Relaxed point defects in Hf2MnCo3 (R-3m)

Each is one defect in a periodic cell, named by the atoms that it adds and removes. Nearby atoms may have rearranged, and its site needn't be the most stable one. Unless it was free, the lattice is the bulk crystal's, which may come from another functional.

One Hf vacancy (Co24Hf15Mn8, net moment 45.1 μB), relaxed in r2SCAN:
47
Lattice="-4.9482 2.8569 7.9508 -4.9482 -2.8569 -7.9508 0 -5.7137 7.9508" pbc="T T T"
Mn -4.948 -2.857 -7.933
Co -1.226 -0.708 -1.971
Hf -4.948 -2.857 -0.974
Mn -7.417 -4.282 -0.011
Mn -2.48 -4.282 -0.011
Mn -4.948 -0.006 -0.011
Hf -4.948 -5.645 0.53
Hf -7.363 -1.463 0.53
Hf -2.533 -1.463 0.53
Co -7.419 -5.711 1.986
Co -2.478 -5.711 1.986
Co -8.656 -3.569 1.986
Co -6.181 -3.568 1.974
Co -3.716 -3.568 1.974
Co -1.241 -3.569 1.986
Co -4.948 -1.434 1.974
Co -6.185 0.71 1.986
Co -3.711 0.71 1.986
Hf -4.948 -6.015 3.602
Hf -7.683 -1.278 3.602
Hf -2.213 -1.278 3.602
Mn -4.948 -2.857 3.948
Hf -7.376 -4.259 4.423
Hf -2.521 -4.259 4.423
Hf -4.948 -0.054 4.423
Co -6.228 -6.382 5.973
Co -3.669 -6.382 5.973
Co -4.948 -4.271 5.974
Co 0 -4.298 5.98
Co -8.641 -2.202 5.973
Co -1.256 -2.202 5.973
Co -6.173 -2.15 5.974
Co -3.724 -2.15 5.974
Co -7.361 0.014 5.973
Co -2.535 0.014 5.973
Co -3.723 2.149 5.98
Hf -7.426 -4.287 7.461
Hf -2.471 -4.287 7.461
Hf -4.948 0.004 7.461
Hf -4.948 -2.857 8.475
Co -8.655 -4.997 9.931
Co -1.242 -4.997 9.931
Co -4.948 1.423 9.931
Hf -4.948 -2.857 11.478
Mn -7.367 -4.253 11.939
Mn -2.529 -4.253 11.939
Mn -4.948 -0.064 11.939

One Mn vacancy (Co24Hf16Mn7, net moment 41.2 μB), relaxed in r2SCAN:
47
Lattice="-4.9482 2.8569 7.9508 -4.9482 -2.8569 -7.9508 0 -5.7137 7.9508" pbc="T T T"
Co -4.948 -4.23 -6.002
Co -6.137 -2.17 -6.002
Co -3.759 -2.17 -6.002
Mn -2.474 -1.428 -3.975
Hf -4.948 -2.857 -3.496
Co -3.718 -5.011 -1.987
Co -2.468 -2.845 -1.987
Co -6.199 -0.715 -1.987
Co -3.697 -0.715 -1.987
Hf -4.948 -2.857 -0.501
Mn -2.474 -4.285 0
Mn -4.948 0 0
Hf -4.948 -5.705 0.493
Hf -7.415 -1.433 0.493
Hf -2.481 -1.433 0.493
Co -2.481 -5.726 1.987
Co -6.188 -3.573 1.984
Co -3.708 -3.573 1.984
Co -1.23 -3.559 1.987
Co -4.948 -1.425 1.984
Co -6.199 0.715 1.987
Co -3.697 0.715 1.987
Hf -4.948 -5.702 3.484
Hf -7.412 -1.434 3.484
Hf -2.485 -1.434 3.484
Mn -4.948 -2.857 3.975
Mn 0 -2.857 3.975
Mn -2.474 1.428 3.975
Hf -7.412 -4.279 4.467
Hf -2.485 -4.279 4.467
Hf -4.948 -0.012 4.467
Co -4.948 -4.289 5.966
Co -1.23 -2.154 5.964
Co -6.188 -2.141 5.966
Co -3.708 -2.141 5.966
Co -2.481 0.012 5.964
Hf -7.415 -4.281 7.458
Hf -2.481 -4.281 7.458
Hf -4.948 -0.008 7.458
Mn -2.474 -1.428 7.951
Hf -4.948 -2.857 8.452
Co -2.468 -2.869 9.938
Co -3.718 -0.702 9.938
Hf -4.948 -2.857 11.447
Co -6.137 -3.543 13.953
Co -3.759 -3.543 13.953
Co -4.948 -1.484 13.953

One Co vacancy (Co23Hf16Mn8, net moment 42.3 μB), relaxed in r2SCAN:
47
Lattice="-4.9482 2.8569 7.9508 -4.9482 -2.8569 -7.9508 0 -5.7137 7.9508" pbc="T T T"
Co -6.183 -2.143 -5.957
Co -3.71 -2.145 -5.95
Hf -4.994 -2.882 -3.497
Co -3.687 -0.768 -1.953
Co -1.261 -0.768 -1.953
Hf -4.994 -2.832 -0.479
Mn -4.947 -8.549 -0.002
Mn -7.422 -4.274 -0.006
Mn -2.474 -4.248 -0.025
Hf -4.946 -5.689 0.481
Hf -7.422 -1.388 0.493
Hf -2.474 -1.388 0.502
Co -2.474 -5.714 1.988
Co -6.183 -3.571 1.982
Co -3.71 -3.569 1.975
Co -4.948 -1.428 1.988
Co 0 -1.428 1.988
Co -6.186 0.712 2
Co -3.714 0.714 1.994
Hf -4.946 -5.739 3.494
Hf -7.422 -1.469 3.473
Hf -2.474 -1.469 3.482
Mn -4.947 -2.879 3.977
Mn -7.422 1.391 4
Mn -2.474 1.417 3.982
Hf -7.422 -4.316 4.446
Hf -2.474 -4.315 4.471
Hf -4.902 -0.025 4.454
Co -8.635 -2.089 5.928
Co -6.21 -2.089 5.928
Co -8.665 -6.416 5.967
Co -6.179 -6.416 5.967
Co -4.948 -4.285 5.963
Co 0 -4.285 5.963
Co -3.717 -2.154 5.959
Co -1.231 -2.154 5.959
Co -2.474 0 5.963
Hf -7.422 -4.256 7.455
Hf -2.474 -4.255 7.48
Hf -4.902 0.025 7.472
Mn -4.95 -5.692 7.949
Hf -4.951 -2.832 8.432
Co -2.474 -2.857 9.938
Co -6.186 -0.712 9.926
Co -3.714 -0.714 9.933
Hf -4.951 -2.882 11.445
Mn -4.95 -0.022 11.928
